Relaxed structures: Al0.125Ga0.875Sb/In0.125Ga0.875Sb on In0.0625Ga0.9375Sb(001)

Each layer is strained to the substrate's lattice, and an alloy is one quasirandom cell.

Bulk In0.125Ga0.875Sb, strained in its (001) plane (14 Ga, 2 In and 16 Sb atoms), relaxed in r2SCAN+rVV10:
32
Lattice="8.6762 0 0 0 8.6762 0 0 0 12.3768" pbc="T T T"
Ga 0.019 4.354 0.743
Ga 4.321 4.353 0.749
In 0.02 8.664 0.753
Ga 4.315 8.662 0.753
Sb 6.51 4.422 2.236
Sb 2.17 4.34 2.32
Sb 6.417 8.585 2.321
Sb 2.255 0.004 2.406
Ga 2.19 2.192 3.898
In 6.498 2.188 3.888
Ga 2.185 6.489 3.893
Ga 6.489 6.482 3.89
Sb 4.338 6.49 5.44
Sb 8.675 6.506 5.414
Sb 0.088 2.17 5.494
Sb 4.258 2.179 5.518
Ga 0.014 4.355 6.984
Ga 4.325 4.353 6.986
Ga 0.014 8.659 6.986
Ga 4.324 8.656 6.99
Sb 6.506 0 8.511
Sb 6.494 4.339 8.486
Sb 2.183 4.353 8.507
Sb 2.169 8.663 8.532
Ga 2.187 2.187 10.032
Ga 6.487 2.186 10.032
Ga 2.186 6.493 10.031
Ga 6.485 6.491 10.03
Sb 0 2.255 11.522
Sb 0.01 6.424 11.5
Sb 4.336 2.169 11.603
Sb 4.321 6.508 11.581

A superlattice of the two layers (4 Al, 40 Ga, 4 In and 48 Sb atoms), relaxed in r2SCAN:
96
Lattice="8.6762 0 0 0 8.6762 0 0 0 36.8674" pbc="T T T"
Ga 0.022 4.365 0.761
Ga 4.318 4.361 0.819
Ga 4.314 8.648 0.769
Al 0.019 8.65 0.756
Sb 6.521 4.348 2.282
Sb 2.157 4.363 2.331
Sb 2.172 8.649 2.319
Sb 6.501 8.664 2.269
Ga 2.167 2.166 3.816
Al 6.508 2.164 3.806
Ga 6.509 6.508 3.811
Ga 2.168 6.509 3.863
Sb 0.005 2.166 5.342
Sb 4.332 2.17 5.34
Sb 4.349 6.506 5.35
Sb 8.665 6.51 5.353
Ga 4.338 0.002 6.865
Ga 8.675 0.001 6.865
Ga 4.338 4.337 6.865
Ga 8.675 4.336 6.865
Sb 6.509 0.003 8.383
Sb 2.17 4.34 8.384
Sb 6.505 4.336 8.385
Sb 2.165 8.675 8.382
Ga 2.165 2.168 9.902
Ga 6.508 2.168 9.901
Ga 2.166 6.508 9.902
Ga 6.508 6.509 9.902
Sb 4.34 2.156 11.414
Sb 8.671 2.175 11.427
Sb 0 6.502 11.429
Sb 4.336 6.521 11.417
Ga 4.34 4.337 12.901
Ga 4.338 0.002 12.961
Al 8.671 0.001 12.965
Ga 8.672 4.337 12.955
Sb 2.196 4.325 14.436
Sb 2.178 0.014 14.49
Sb 6.478 4.341 14.451
Sb 6.494 8.668 14.503
Ga 2.197 2.194 16.011
Al 6.481 2.188 16.015
Ga 2.194 6.484 15.951
Ga 6.478 6.482 16.007
Sb 0.025 6.425 17.44
Sb 0.011 2.263 17.492
Sb 4.306 6.501 17.537
Sb 4.327 2.174 17.59
Ga 0.031 4.368 19.076
Ga 4.312 4.361 19.095
In 0.028 8.66 19.08
Ga 4.301 8.653 19.088
Sb 6.514 4.43 20.56
Sb 6.416 8.579 20.637
Sb 2.251 -0.001 20.743
Sb 2.168 4.346 20.662
Ga 2.19 2.191 22.227
In 6.501 2.186 22.198
Ga 2.184 6.49 22.23
Ga 6.492 6.484 22.213
Sb 8.673 6.507 23.738
Sb 0.085 2.168 23.811
Sb 4.265 2.179 23.833
Sb 4.341 6.491 23.762
Ga 0.012 4.353 25.297
Ga 4.328 4.351 25.301
Ga 0.013 8.66 25.3
Ga 4.327 8.658 25.304
Sb 6.508 0.001 26.821
Sb 6.495 4.338 26.8
Sb 2.182 4.351 26.817
Sb 2.169 8.664 26.84
Ga 2.187 2.184 28.339
Ga 6.489 2.184 28.34
Ga 2.186 6.494 28.337
Ga 6.488 6.493 28.338
Sb 0 2.252 29.827
Sb 0.012 6.43 29.805
Sb 4.337 2.166 29.902
Sb 4.323 6.51 29.881
Ga 0.021 4.355 31.414
Ga 4.324 4.351 31.411
In 0.02 8.667 31.439
Ga 4.317 8.662 31.429
Sb 6.507 4.42 32.898
Sb 2.177 4.337 32.977
Sb 6.413 8.586 33.001
Sb 2.262 0.005 33.081
Ga 2.193 6.479 34.548
Ga 2.2 2.199 34.562
In 6.493 2.196 34.56
Ga 6.483 6.473 34.552
Sb 0.004 6.496 36.049
Sb 0.096 2.18 36.147
Sb 4.333 6.476 36.105
Sb 4.256 2.192 36.198
